Relaxed surfaces of MgZn2As2 (P-3m1)

Miller indices refer to the conventional cell with roughly a = 4.1 Å, c = 6.6 Å. A slab's termination, or an adsorbate's site, needn't be the most stable one. Unless it was free, the lattice is the bulk crystal's, which may come from another functional.

A (01-11) slab (10 As, 5 Mg and 10 Zn atoms), relaxed in r2SCAN+rVV10:
25
Lattice="4.0354 0 0 -2.0177 7.521 0 0 0 28.5103" pbc="T T F"
Zn 2.016 4.288 7.543
As -0.001 5.634 7.67
As 2.019 1.944 8.184
Mg 0 0.048 8.251
Zn 0.001 3.18 9.051
Zn -0.001 5.814 10.183
As 2.016 7.164 10.894
Mg 2.018 1.629 11.042
As 0.002 3.571 11.486
Zn 2.019 4.898 12.095
Zn 2.016 7.482 13.368
As 2.015 1.3 13.938
Mg 0 3.248 14.255
As 2.02 5.196 14.572
Zn 0.002 6.534 15.142
Zn 2.016 1.597 16.415
As -0.002 2.924 17.024
Mg 2.017 4.867 17.468
As 0.002 6.852 17.617
Zn 0.001 0.682 18.327
Zn -0.001 3.315 19.459
As 2.017 4.552 20.327
Mg 0 6.447 20.259
As 0.001 0.862 20.841
Zn 2.019 2.208 20.968

A (10-11) slab (10 As, 5 Mg and 10 Zn atoms), relaxed in r2SCAN+rVV10:
25
Lattice="4.0354 0 0 2.0177 7.521 0 0 0 29.3469" pbc="T T F"
As 2.018 0.411 6.939
Zn 4.035 0.439 8.198
Zn 2.018 2.313 8.513
Mg 4.035 6 8.853
As 4.035 3.396 9.491
As 2.018 6.792 10.454
Zn 4.035 1.697 11.358
Mg 2.018 4.253 11.453
Zn 4.035 7.058 11.864
As 2.018 1.854 12.852
As 4.035 5.101 13.391
Zn 4.035 7.454 14.549
Mg 4.035 2.649 14.673
Zn 2.018 5.365 14.798
As 4.035 0.198 15.956
As 2.018 3.445 16.494
Zn 2.018 5.762 17.482
Mg 2.018 1.046 17.894
Zn 4.035 3.601 17.989
As 4.035 6.027 18.893
As 4.035 1.903 19.855
Mg 2.018 6.819 20.494
Zn 2.018 2.986 20.834
Zn 4.035 4.86 21.149
As 2.018 4.888 22.408

A (01-12) slab (24 As, 12 Mg and 24 Zn atoms), relaxed in r2SCAN+rVV10:
60
Lattice="8.0708 0 0 0 9.6544 0 0 0 28.7846" pbc="T T F"
As 1.976 7.575 7.377
As 6.094 7.575 7.377
Mg 0 9.145 7.565
Zn 0 6.204 7.747
Zn 4.035 6.435 7.703
As 0 4.236 9.133
As 4.035 4.417 9.059
Zn 1.978 5.794 9.497
Zn 6.092 5.794 9.497
Zn 2.093 8.72 9.628
Zn 5.978 8.72 9.628
As 4.035 0.61 9.849
Mg 2.089 2.58 9.765
Mg 5.982 2.58 9.765
As 0 0.652 9.856
As 2.009 7.04 11.636
As 6.062 7.04 11.636
Zn 0 8.497 11.71
Mg 4.035 5.078 11.845
Zn 4.035 8.507 11.765
Mg 0 5.02 11.872
Zn 4.035 1.574 12.156
Zn 0 1.691 12.195
As 2.04 3.116 12.381
As 6.031 3.116 12.381
As 0 9.532 14.002
As 4.035 9.494 14.074
Zn 2.036 1.294 14.195
Zn 6.034 1.294 14.195
Mg 2 7.59 14.392
Mg 6.071 7.59 14.392
Zn 2.036 4.232 14.589
Zn 6.034 4.232 14.589
As 4.035 5.687 14.711
As 0 5.649 14.783
As 2.04 2.41 16.403
As 6.031 2.41 16.403
Zn 0 3.836 16.59
Zn 4.035 3.953 16.629
Mg 4.035 0.449 16.94
Mg 0 0.507 16.913
Zn 4.035 6.674 17.019
Zn 0 6.684 17.075
As 2.009 8.141 17.149
As 6.062 8.141 17.149
As 0 4.875 18.929
As 4.035 4.916 18.936
Mg 2.089 2.946 19.02
Mg 5.982 2.946 19.02
Zn 2.093 6.461 19.157
Zn 5.978 6.461 19.157
Zn 1.978 9.387 19.288
Zn 6.092 9.387 19.288
As 4.035 1.109 19.725
As 0 1.291 19.652
Zn 0 8.977 21.038
Zn 4.035 8.746 21.082
Mg 0 6.036 21.22
As 1.976 7.606 21.408
As 6.094 7.606 21.408

A (01-12) slab (12 As, 6 Mg and 12 Zn atoms), relaxed in r2SCAN+rVV10:
30
Lattice="4.0354 0 0 0 9.6544 0 0 0 27.0688" pbc="T T F"
As 2.018 1.954 6.978
Zn 0 3.134 7.505
Mg 0 0.186 7.645
As 2.018 7.777 7.699
Zn 0 6.486 7.984
As 0 4.54 9.514
Mg 2.018 2.4 9.734
Zn 2.018 5.956 9.756
Zn 2.018 8.717 10.053
As 0 0.529 10.338
As 2.018 7.002 12.004
Zn 0 8.455 12.223
Mg 0 5.061 12.33
Zn 0 1.642 12.559
As 2.018 3.107 12.59
Zn 2.018 1.354 14.51
As 0 9.543 14.478
Mg 2.018 7.59 14.739
Zn 2.018 4.196 14.846
As 0 5.649 15.065
As 2.018 2.467 16.731
Zn 0 3.934 17.016
Mg 0 0.596 17.334
Zn 0 6.695 17.313
As 2.018 8.111 17.555
Zn 2.018 6.165 19.085
Mg 2.018 2.81 19.423
As 0 4.874 19.369
Zn 2.018 9.517 19.564
As 0 1.042 20.091

A (01-11) slab (14 As, 7 Mg and 14 Zn atoms), relaxed in r2SCAN+rVV10 with the first 11 atoms held:
35
Lattice="4.0354 0 0 -2.0177 7.521 0 0 0 34.6994" pbc="T T F"
Mg 0 3.248 14.255
As 2.018 5.197 14.548
Zn 0 6.535 15.161
Zn 2.018 1.584 16.444
As 0 2.923 17.057
Mg 2.018 4.872 17.35
As 0 6.821 17.642
Zn 0 0.638 18.256
Zn 0 3.208 19.538
As 2.018 4.546 20.152
Mg 0 6.496 20.444
Zn 2.016 4.289 7.544
As -0.002 5.638 7.671
As 2.017 1.944 8.18
Mg -0.001 0.048 8.253
Zn -0.001 3.177 9.047
Zn -0.002 5.819 10.182
As 2.015 7.168 10.898
Mg 2.017 1.627 11.051
As 0.001 3.569 11.48
Zn 2.018 4.898 12.075
Zn 2.016 7.495 13.372
As 2.016 1.305 13.953
As 0.002 0.918 20.747
Zn 2.019 2.248 21.327
Zn 2.017 4.846 22.625
As -0.001 6.174 23.219
Mg 0.001 0.595 23.648
As 2.02 2.576 23.801
Zn 0.002 3.924 24.518
Zn 0.001 6.567 25.652
Mg 2.019 2.174 26.447
As 0.001 0.279 26.519
As 0.002 4.105 27.029
Zn 2.02 5.454 27.155
